Relaxed structures: RaMg2S3

In RaMg2S3, one S atom in 27 (6-fold site) was replaced by Cl, As or Bi. All runs used one cell of 54 atoms, in which the atoms and the lattice relaxed.

RaMg2S3 (Immm), relaxed in r2SCAN:
{"group": "Immm", "cell": {"a": 4.206, "b": 5.25, "c": 12.996}, "sites": [["Mg", "4i", 0, 0, 0.3097], ["Ra", "2a", 0, 0, 0], ["S", "2c", 0, 0, 0.5], ["S", "4j", 0, 0.5, 0.2952]]}

RaMg2S3 (Immm), relaxed in r2SCAN+D3(BJ)-ATM:
{"group": "Immm", "cell": {"a": 4.184, "b": 5.226, "c": 12.941}, "sites": [["Mg", "4i", 0, 0, 0.3096], ["Ra", "2a", 0, 0, 0], ["S", "2c", 0, 0, 0.5], ["S", "4j", 0, 0.5, 0.2958]]}

Cl substituting for S (6-fold site) in RaMg2S3 (Immm), 1 in 27, relaxed in r2SCAN:
{"group": "Immm", "cell": {"a": 12.592, "b": 13.006, "c": 15.758}, "sites": [["Cl", "2b", 0, 0.5, 0.5], ["Mg", "4h", 0, 0.2989, 0.5], ["Mg", "8l", 0, 0.3101, 0.1655], ["Mg", "8n", 0.1665, 0.1898, 0], ["Mg", "16o", 0.1661, 0.1911, 0.3336], ["Ra", "2c", 0, 0, 0.5], ["Ra", "4f", 0.1666, 0.5, 0], ["Ra", "4i", 0, 0, 0.1656], ["Ra", "8m", 0.1709, 0.5, 0.3257], ["S", "4e", 0.1729, 0, 0], ["S", "4g", 0, 0.2943, 0], ["S", "4j", 0, 0.5, 0.1656], ["S", "8l", 0, 0.3007, 0.337], ["S", "8m", 0.1648, 0, 0.3335], ["S", "8n", 0.1685, 0.2029, 0.5], ["S", "16o", 0.1656, 0.205, 0.1678]]}

Cl substituting for S (6-fold site) in RaMg2S3 (Immm), 1 in 27, relaxed in PBEsol:
{"group": "Immm", "cell": {"a": 12.406, "b": 13.006, "c": 15.609}, "sites": [["Cl", "2b", 0, 0.5, 0.5], ["Mg", "4h", 0, 0.2993, 0.5], ["Mg", "8l", 0, 0.3101, 0.1658], ["Mg", "8n", 0.1664, 0.1897, 0], ["Mg", "16o", 0.1659, 0.1909, 0.3335], ["Ra", "2c", 0, 0, 0.5], ["Ra", "4f", 0.1665, 0.5, 0], ["Ra", "4i", 0, 0, 0.1655], ["Ra", "8m", 0.171, 0.5, 0.3255], ["S", "4e", 0.173, 0, 0], ["S", "4g", 0, 0.2978, 0], ["S", "4j", 0, 0.5, 0.1658], ["S", "8l", 0, 0.3038, 0.3366], ["S", "8m", 0.1648, 0, 0.3334], ["S", "8n", 0.1686, 0.1995, 0.5], ["S", "16o", 0.1658, 0.2017, 0.1676]]}

Cl substituting for S (6-fold site) in RaMg2S3 (Immm), 1 in 27, relaxed in r2SCAN+D3(BJ)-ATM:
{"group": "Immm", "cell": {"a": 12.519, "b": 12.951, "c": 15.691}, "sites": [["Cl", "2b", 0, 0.5, 0.5], ["Mg", "4h", 0, 0.2993, 0.5], ["Mg", "8l", 0, 0.31, 0.1654], ["Mg", "8n", 0.1665, 0.1899, 0], ["Mg", "16o", 0.1659, 0.1911, 0.3335], ["Ra", "2c", 0, 0, 0.5], ["Ra", "4f", 0.1666, 0.5, 0], ["Ra", "4i", 0, 0, 0.1655], ["Ra", "8m", 0.1707, 0.5, 0.326], ["S", "4e", 0.173, 0, 0], ["S", "4g", 0, 0.2951, 0], ["S", "4j", 0, 0.5, 0.1657], ["S", "8l", 0, 0.3014, 0.3368], ["S", "8m", 0.1648, 0, 0.3335], ["S", "8n", 0.1687, 0.2024, 0.5], ["S", "16o", 0.1658, 0.2044, 0.1677]]}

As substituting for S (6-fold site) in RaMg2S3 (Immm), 1 in 27, spin-polarized, relaxed in r2SCAN:
{"group": "Immm", "cell": {"a": 12.656, "b": 13.034, "c": 15.76}, "sites": [["As", "2b", 0, 0.5, 0.5], ["Mg", "4h", 0, 0.3026, 0.5], ["Mg", "8l", 0, 0.3098, 0.1662], ["Mg", "8n", 0.1674, 0.1902, 0], ["Mg", "16o", 0.1663, 0.1902, 0.3333], ["Ra", "2c", 0, 0, 0.5], ["Ra", "4f", 0.1663, 0.5, 0], ["Ra", "4i", 0, 0, 0.1655], ["Ra", "8m", 0.1707, 0.5, 0.3308], ["S", "4e", 0.1642, 0, 0], ["S", "4g", 0, 0.2945, 0], ["S", "4j", 0, 0.5, 0.1666], ["S", "8l", 0, 0.2953, 0.3328], ["S", "8m", 0.1656, 0, 0.3328], ["S", "8n", 0.1678, 0.2012, 0.5], ["S", "16o", 0.1669, 0.2055, 0.1665]]}

As substituting for S (6-fold site) in RaMg2S3 (Immm), 1 in 27, spin-polarized, relaxed in PBEsol:
{"group": "Immm", "cell": {"a": 12.458, "b": 13.002, "c": 15.618}, "sites": [["As", "2b", 0, 0.5, 0.5], ["Mg", "4h", 0, 0.3031, 0.5], ["Mg", "8l", 0, 0.31, 0.1662], ["Mg", "8n", 0.1674, 0.1898, 0], ["Mg", "16o", 0.1663, 0.1902, 0.3333], ["Ra", "2c", 0, 0, 0.5], ["Ra", "4f", 0.1662, 0.5, 0], ["Ra", "4i", 0, 0, 0.1657], ["Ra", "8m", 0.1707, 0.5, 0.3312], ["S", "4e", 0.1638, 0, 0], ["S", "4g", 0, 0.2975, 0], ["S", "4j", 0, 0.5, 0.1666], ["S", "8l", 0, 0.2985, 0.3327], ["S", "8m", 0.1656, 0, 0.3328], ["S", "8n", 0.1679, 0.1984, 0.5], ["S", "16o", 0.1668, 0.2024, 0.1666]]}

As substituting for S (6-fold site) in RaMg2S3 (Immm), 1 in 27, spin-polarized, relaxed in r2SCAN+D3(BJ)-ATM:
{"group": "Immm", "cell": {"a": 12.584, "b": 12.981, "c": 15.69}, "sites": [["As", "2b", 0, 0.5, 0.5], ["Mg", "4h", 0, 0.3027, 0.5], ["Mg", "8l", 0, 0.3097, 0.1662], ["Mg", "8n", 0.1675, 0.1903, 0], ["Mg", "16o", 0.1663, 0.1903, 0.3334], ["Ra", "2c", 0, 0, 0.5], ["Ra", "4f", 0.1663, 0.5, 0], ["Ra", "4i", 0, 0, 0.1654], ["Ra", "8m", 0.1706, 0.5, 0.3308], ["S", "4e", 0.1643, 0, 0], ["S", "4g", 0, 0.2951, 0], ["S", "4j", 0, 0.5, 0.1666], ["S", "8l", 0, 0.2957, 0.3328], ["S", "8m", 0.1655, 0, 0.3327], ["S", "8n", 0.1676, 0.2006, 0.5], ["S", "16o", 0.1669, 0.2049, 0.1666]]}

Bi substituting for S (6-fold site) in RaMg2S3 (Immm), 1 in 27, spin-polarized, relaxed in r2SCAN:
{"group": "Immm", "cell": {"a": 12.687, "b": 13.099, "c": 15.822}, "sites": [["Bi", "2b", 0, 0.5, 0.5], ["Mg", "4h", 0, 0.2911, 0.5], ["Mg", "8l", 0, 0.3088, 0.1657], ["Mg", "8n", 0.1686, 0.1896, 0], ["Mg", "16o", 0.1659, 0.1898, 0.3331], ["Ra", "2c", 0, 0, 0.5], ["Ra", "4f", 0.1658, 0.5, 0], ["Ra", "4i", 0, 0, 0.1639], ["Ra", "8m", 0.174, 0.5, 0.3252], ["S", "4e", 0.1631, 0, 0], ["S", "4g", 0, 0.2934, 0], ["S", "4j", 0, 0.5, 0.166], ["S", "8l", 0, 0.2927, 0.3317], ["S", "8m", 0.164, 0, 0.3329], ["S", "8n", 0.1692, 0.1971, 0.5], ["S", "16o", 0.1678, 0.2059, 0.1661]]}

Bi substituting for S (6-fold site) in RaMg2S3 (Immm), 1 in 27, spin-polarized, relaxed in PBEsol:
{"group": "Immm", "cell": {"a": 12.494, "b": 13.062, "c": 15.68}, "sites": [["Bi", "2b", 0, 0.5, 0.5], ["Mg", "4h", 0, 0.291, 0.5], ["Mg", "8l", 0, 0.309, 0.1657], ["Mg", "8n", 0.1687, 0.1891, 0], ["Mg", "16o", 0.1658, 0.1899, 0.3331], ["Ra", "2c", 0, 0, 0.5], ["Ra", "4f", 0.1655, 0.5, 0], ["Ra", "4i", 0, 0, 0.1642], ["Ra", "8m", 0.1745, 0.5, 0.3251], ["S", "4e", 0.1629, 0, 0], ["S", "4g", 0, 0.2961, 0], ["S", "4j", 0, 0.5, 0.166], ["S", "8l", 0, 0.2963, 0.3318], ["S", "8m", 0.1636, 0, 0.3332], ["S", "8n", 0.1697, 0.1942, 0.5], ["S", "16o", 0.1676, 0.2028, 0.1663]]}

Bi substituting for S (6-fold site) in RaMg2S3 (Immm), 1 in 27, spin-polarized, relaxed in r2SCAN+D3(BJ)-ATM:
{"group": "Immm", "cell": {"a": 12.617, "b": 13.044, "c": 15.75}, "sites": [["Bi", "2b", 0, 0.5, 0.5], ["Mg", "4h", 0, 0.291, 0.5], ["Mg", "8l", 0, 0.3088, 0.1658], ["Mg", "8n", 0.1685, 0.1897, 0], ["Mg", "16o", 0.166, 0.1899, 0.3332], ["Ra", "2c", 0, 0, 0.5], ["Ra", "4f", 0.1658, 0.5, 0], ["Ra", "4i", 0, 0, 0.1642], ["Ra", "8m", 0.174, 0.5, 0.3255], ["S", "4e", 0.1631, 0, 0], ["S", "4g", 0, 0.294, 0], ["S", "4j", 0, 0.5, 0.1662], ["S", "8l", 0, 0.2932, 0.3318], ["S", "8m", 0.1638, 0, 0.333], ["S", "8n", 0.1692, 0.1966, 0.5], ["S", "16o", 0.1676, 0.2053, 0.1662]]}
